Relaxed surfaces of VW2B4 (Immm)

Miller indices refer to the conventional cell with roughly a = 3.0 Å, b = 3.1 Å, c = 13.6 Å. A slab's termination, or an adsorbate's site, needn't be the most stable one. Unless it was free, the lattice is the bulk crystal's, which may come from another functional.

A (112) slab (20 B, 5 V and 10 W atoms), relaxed in r2SCAN:
35
Lattice="4.3611 0 0 -0.0487 7.1824 0 0 0 24.0373" pbc="T T F"
B 3.195 5.63 7.396
B 4.271 1.468 7.667
W 1.032 5.068 7.757
B 4.259 6.98 7.812
V 2.164 0.647 8.024
B 1.065 2.688 8.016
W 3.235 3.367 8.158
B 0.946 6.486 9.432
B 2.062 2.142 9.667
W 3.153 5.788 9.712
V 4.263 1.325 10.01
B 2.071 0.52 10.213
W 0.991 4.061 10.158
B 3.171 3.361 10.4
B 3.091 7.132 11.554
W 0.911 6.416 11.748
B 4.213 2.798 11.75
V 2.034 1.985 12.019
B 4.217 1.172 12.287
W 3.109 4.737 12.29
B 0.929 4.02 12.483
B 0.898 0.609 13.637
B 1.998 3.45 13.824
W 3.03 7.092 13.879
V 4.167 2.645 14.028
W 0.867 5.364 14.326
B 2.007 1.828 14.371
B 3.074 4.666 14.605
W 0.834 0.603 15.879
B 3.004 1.282 16.021
V 1.905 3.323 16.013
B 4.122 4.172 16.226
W 2.988 6.084 16.281
B 4.159 2.502 16.37
B 0.825 5.523 16.641

A (112) slab with B2 beyond the crystal's formula (42 B, 10 V and 20 W atoms), relaxed in r2SCAN:
72
Lattice="7.1826 0 0 0.0591 8.722 0 0 0 26.6824" pbc="T T F"
B 0.751 7.048 7.813
B 1.217 8.708 8.533
B 7.124 5.637 8.623
B 7.005 1.234 8.71
B 2.795 0.166 8.956
B 2.86 4.522 8.996
W 6.445 3.395 9.06
W 6.454 7.771 9.056
B 1.196 4.473 9.156
V 1.996 2.257 9.301
B 4.069 3.364 9.294
V 2.054 6.648 9.316
B 4.064 7.74 9.438
W 4.704 1.201 9.483
W 4.759 5.556 9.506
B 0.668 3.459 10.745
B 0.629 7.805 10.8
W 7.114 1.254 11.021
B 3.485 2.365 10.981
W 7.156 5.622 11.007
B 3.52 6.735 11.012
V 2.657 0.158 11.333
V 2.693 4.523 11.347
B 1.857 2.353 11.508
W 5.417 3.437 11.477
B 1.879 6.739 11.538
W 5.423 7.797 11.545
B 4.689 1.262 11.72
B 4.727 5.618 11.734
B 1.28 1.301 12.86
B 1.3 5.665 12.873
B 4.119 0.22 13.076
W 0.577 3.49 13.062
B 4.159 4.576 13.077
W 0.611 7.842 13.084
V 3.327 2.412 13.323
V 3.352 6.752 13.36
B 2.501 0.222 13.607
W 6.068 1.322 13.599
B 2.521 4.588 13.606
W 6.102 5.674 13.621
B 5.379 3.499 13.809
B 5.399 7.863 13.823
B 1.952 3.546 14.949
B 1.99 7.902 14.963
W 1.256 1.367 15.138
B 4.8 2.425 15.145
W 1.262 5.727 15.206
B 4.822 6.811 15.175
V 3.963 0.284 15.349
V 3.986 4.641 15.336
B 3.159 2.429 15.671
W 6.705 3.541 15.676
B 3.194 6.799 15.701
W 6.747 7.91 15.662
B 6.05 1.359 15.883
B 6.011 5.705 15.938
B 2.615 1.424 17.245
W 1.92 3.607 17.176
W 1.975 7.963 17.199
V 4.625 2.516 17.366
B 2.61 5.8 17.388
V 4.683 6.907 17.381
B 5.483 4.691 17.526
W 0.225 1.393 17.626
W 0.234 5.769 17.623
B 3.825 0.276 17.727
B 3.819 4.642 17.686
B 6.856 7.93 17.972
B 5.462 0.455 18.149
B 6.738 3.527 18.059
B 5.928 2.116 18.87

A (112) slab with B2 beyond the crystal's formula (42 B, 10 V and 20 W atoms), relaxed in r2SCAN:
72
Lattice="7.1826 0 0 0.0591 8.722 0 0 0 26.2144" pbc="T T F"
B 2.028 1.65 7.783
B 5.697 1.138 8.523
B 2.668 3.2 8.454
B 5.681 5.517 8.475
B 1.506 0.145 8.647
B 1.492 4.448 8.727
W 5.094 3.311 8.822
B 7.005 0.054 8.939
B 7.004 4.44 8.935
W 5.139 7.656 8.851
V 0.625 2.252 9.085
V 0.694 6.568 9.099
W 3.448 1.155 9.206
W 3.393 5.405 9.197
B 2.752 7.643 9.19
B 6.492 3.382 10.538
B 6.559 7.739 10.517
B 2.192 6.646 10.723
W 5.798 1.168 10.827
B 2.166 2.266 10.796
W 5.818 5.529 10.789
V 1.351 0.099 11.05
V 1.344 4.453 11.096
W 4.115 7.704 11.249
B 0.541 2.289 11.31
W 4.097 3.336 11.257
B 0.572 6.647 11.294
B 3.393 5.509 11.448
B 3.372 1.17 11.515
B 7.144 1.226 12.644
B 7.174 5.575 12.632
B 2.798 0.122 12.848
B 2.828 4.491 12.831
W 6.482 7.775 12.821
W 6.434 3.398 12.852
V 1.997 2.303 13.107
V 2.034 6.684 13.107
B 1.173 0.143 13.366
W 4.731 1.212 13.393
B 1.204 4.496 13.383
W 4.78 5.589 13.363
B 4.04 3.412 13.583
B 4.07 7.762 13.571
B 0.659 7.817 14.7
B 0.638 3.478 14.766
B 3.459 2.34 14.92
B 3.49 6.698 14.904
W 7.099 1.283 14.965
W 7.117 5.651 14.958
V 2.687 4.534 15.118
V 2.621 0.166 15.164
W 5.395 3.458 15.426
B 1.865 6.721 15.419
W 5.415 7.819 15.388
B 1.839 2.341 15.492
B 4.655 1.248 15.698
B 4.722 5.606 15.676
B 1.279 1.344 17.025
W 0.638 3.582 17.017
W 0.583 7.832 17.008
V 3.337 2.419 17.115
V 3.406 6.735 17.13
B 4.15 0.211 17.275
B 4.209 4.547 17.279
W 6.075 1.331 17.364
W 6.12 5.676 17.392
B 2.539 4.539 17.487
B 2.466 0.12 17.567
B 5.533 3.47 17.739
B 5.517 7.849 17.691
B 1.364 5.787 17.76
B 2.003 7.337 18.432
